Relaxed crystal structures

ScB2C2 (P4/mbm), relaxed in r2SCAN:
{"group": "P4/mbm", "cell": {"a": 5.26, "c": 3.279}, "sites": [["Sc", "2a", 0, 0, 0], ["B", "4h", 0.3646, 0.8646, 0.5], ["C", "4h", 0.1634, 0.6634, 0.5]]}

LaBe2C2 (P4/mbm), relaxed in r2SCAN:
{"group": "P4/mbm", "cell": {"a": 5.853, "c": 3.83}, "sites": [["La", "2a", 0, 0, 0], ["Be", "4h", 0.3828, 0.8828, 0.5], ["C", "4h", 0.1787, 0.6787, 0.5]]}

NbBe2C2 (P-3m1), relaxed in PBEsol:
{"group": "P-3m1", "cell": {"a": 3.066, "c": 5.21}, "sites": [["Nb", "1a", 0, 0, 0], ["Be", "2d", "1/3", "2/3", 0.6285], ["C", "2d", "1/3", "2/3", 0.2699]]}

ScAl2C2 (P-3m1), relaxed in PBEsol:
{"group": "P-3m1", "cell": {"a": 3.395, "c": 5.75}, "sites": [["Sc", "1a", 0, 0, 0], ["Al", "2d", "1/3", "2/3", 0.6478], ["C", "2d", "1/3", "2/3", 0.2715]]}

LiAl2C2 (P-3m1), relaxed in PBEsol:
{"group": "P-3m1", "cell": {"a": 3.416, "c": 5.364}, "sites": [["Li", "1a", 0, 0, 0], ["Al", "2d", "1/3", "2/3", 0.6758], ["C", "2d", "1/3", "2/3", 0.2672]]}

YB2C2 (Pbam), relaxed in PBEsol:
{"group": "Pbam", "cell": {"a": 5.338, "b": 10.299, "c": 3.749}, "sites": [["Y", "4g", 0.1387, 0.1487, 0], ["B", "4h", 0.0135, 0.6888, 0.5], ["B", "4h", 0.1446, 0.9644, 0.5], ["C", "4h", 0.1059, 0.544, 0.5], ["C", "4h", 0.2044, 0.8095, 0.5]]}

V2BeC2 (P63/mmc), relaxed in r2SCAN:
{"group": "P6_3/mmc", "cell": {"a": 3.011, "c": 10.75}, "sites": [["V", "4f", "1/3", "2/3", 0.0996], ["Be", "2b", 0, 0, 0.25], ["C", "2a", 0, 0, 0], ["C", "2d", "1/3", "2/3", 0.75]]}

VBe2C2 (P63/mmc), relaxed in r2SCAN:
{"group": "P6_3/mmc", "cell": {"a": 2.961, "c": 10.064}, "sites": [["V", "2b", 0, 0, 0.25], ["Be", "4f", "1/3", "2/3", 0.5673], ["C", "4f", "1/3", "2/3", 0.1211]]}

NbBe2C2 (P63/mmc), relaxed in r2SCAN:
{"group": "P6_3/mmc", "cell": {"a": 3.07, "c": 10.521}, "sites": [["Nb", "2b", 0, 0, 0.25], ["Be", "4f", "1/3", "2/3", 0.5637], ["C", "4f", "1/3", "2/3", 0.1143]]}
